Relaxed crystal structures

Ca2Hf7O16 (R-3), relaxed in r2SCAN+rVV10:
{"group": "R-3", "cell": {"a": 6.311, "c": 26.287}, "sites": [["Ca", "6c", 0, 0, 0.3334], ["Hf", "3a", 0, 0, 0], ["Hf", "18f", 0.0018, 0.3726, 0.8859], ["O", "6c", 0, 0, 0.2383], ["O", "6c", 0, 0, 0.4264], ["O", "18f", 0.0071, 0.2885, 0.9597], ["O", "18f", 0.0131, 0.2868, 0.136]]}

Ba3Nb2O7 (I4/mmm), relaxed in r2SCAN+rVV10:
{"group": "I4/mmm", "cell": {"a": 4.08, "c": 21.578}, "sites": [["Ba", "2a", 0, 0, 0], ["Ba", "4e", 0, 0, 0.1858], ["Nb", "4e", 0, 0, 0.405], ["O", "2b", 0, 0, 0.5], ["O", "4e", 0, 0, 0.309], ["O", "8g", 0, 0.5, 0.095]]}

Ca2HfO4 (Pbca), relaxed in r2SCAN+rVV10:
{"group": "Pbca", "cell": {"a": 5.62, "b": 5.752, "c": 11.81}, "sites": [["Hf", "4a", 0, 0, 0], ["Ca", "8c", 0.0096, 0.0556, 0.3452], ["O", "8c", 0.197, 0.3011, 0.0341], ["O", "8c", 0.9038, 0.9583, 0.1681]]}

Ba2HfO4 (I4/mmm), no spin, relaxed in r2SCAN+rVV10:
{"group": "I4/mmm", "cell": {"a": 4.151, "c": 13.432}, "sites": [["Hf", "2a", 0, 0, 0], ["Ba", "4e", 0, 0, 0.3523], ["O", "4c", 0, 0.5, 0], ["O", "4e", 0, 0, 0.1565]]}

RuGe (P213), relaxed in r2SCAN+rVV10:
{"group": "P2_13", "cell": {"a": 4.838}, "sites": [["Ru", "4a", 0.3717, 0.3717, 0.3717], ["Ge", "4a", 0.6634, 0.6634, 0.6634]]}

Mg3Nb6O11 (P-3m1), relaxed in r2SCAN+rVV10:
{"group": "P-3m1", "cell": {"a": 6.035, "c": 7.45}, "sites": [["Mg", "1a", 0, 0, 0], ["Mg", "2d", "1/3", "2/3", 0.0764], ["Nb", "6i", 0.1545, 0.8455, 0.6531], ["O", "2d", "1/3", "2/3", 0.8127], ["O", "3f", 0.5, 0, 0.5], ["O", "6i", 0.156, 0.844, 0.1729]]}

Ge(TeO3)2 (P21/c), relaxed in r2SCAN+rVV10:
{"group": "P2_1/c", "cell": {"a": 5.224, "b": 7.01, "c": 8.847, "beta": 124.49}, "sites": [["Ge", "2a", 0, 0, 0], ["Te", "4e", 0.305, 0.1572, 0.7823], ["O", "4e", 0.1856, 0.0831, 0.2422], ["O", "4e", 0.2685, 0.714, 0.5858], ["O", "4e", 0.2984, 0.1478, 0.9956]]}

Ba3Zr2O7 (I4/mmm), no spin, relaxed in r2SCAN+rVV10:
{"group": "I4/mmm", "cell": {"a": 4.19, "c": 21.776}, "sites": [["Ba", "2a", 0, 0, 0], ["Ba", "4e", 0, 0, 0.1861], ["Zr", "4e", 0, 0, 0.4027], ["O", "2b", 0, 0, 0.5], ["O", "4e", 0, 0, 0.3066], ["O", "8g", 0, 0.5, 0.0962]]}
